Relaxed crystal structures

V2F5 (P-1), relaxed in r2SCAN+U:
{"group": "P-1", "cell": {"a": 6.864, "b": 6.845, "c": 5.589, "alpha": 102.8, "beta": 103.08, "gamma": 41.66}, "sites": [["V", "2i", 0.8865, 0.399, 0.2848], ["V", "2i", 0.396, 0.8881, 0.7849], ["F", "2i", 0.8993, 0.0921, 0.2409], ["F", "2i", 0.6699, 0.5354, 0.9518], ["F", "2i", 0.5229, 0.695, 0.4638], ["F", "2i", 0.8746, 0.7246, 0.3677], ["F", "2i", 0.7141, 0.8764, 0.8767]]}

V5F12 (C2), relaxed in r2SCAN+U:
{"group": "C2", "cell": {"a": 10.552, "b": 8.715, "c": 5.064, "beta": 118.39}, "sites": [["V", "2b", 0, 0.167, 0.5], ["V", "2a", 0, 0.3573, 0], ["V", "2b", 0, 0.8194, 0.5], ["V", "4c", 0.2466, 0.0018, 0.2361], ["F", "4c", 0.1222, 0.996, 0.4399], ["F", "4c", 0.1197, 0.1734, 0.9606], ["F", "4c", 0.1279, 0.8493, 0.9509], ["F", "4c", 0.1359, 0.5032, 0.9561], ["F", "4c", 0.1325, 0.6556, 0.4892], ["F", "4c", 0.125, 0.3401, 0.4631]]}

V5F12 (C2/m), relaxed in r2SCAN+U:
{"group": "C2/m", "cell": {"a": 6.824, "b": 6.744, "c": 9.368, "beta": 90.29}, "sites": [["V", "2a", 0, 0, 0], ["V", "4i", 0.0044, 0, 0.3388], ["V", "4i", 0.4987, 0, 0.8239], ["F", "4g", 0, 0.3065, 0], ["F", "4i", 0.1816, 0, 0.4962], ["F", "4i", 0.193, 0, 0.8265], ["F", "4i", 0.197, 0, 0.1704], ["F", "8j", 0.0105, 0.2809, 0.6784]]}

V5F12 (C2/m), relaxed in r2SCAN+U:
{"group": "C2/m", "cell": {"a": 9.266, "b": 6.71, "c": 7.514, "beta": 112.67}, "sites": [["V", "4i", 0.326, 0, 0.3228], ["V", "2c", 0, 0, 0.5], ["V", "4i", 0.3307, 0, 0.829], ["F", "4i", 0.1143, 0, 0.788], ["F", "4i", 0.2346, 0, 0.5333], ["F", "4i", 0.4374, 0, 0.1268], ["F", "8j", 0.1751, 0.2147, 0.1755], ["F", "4h", 0, 0.306, 0.5]]}
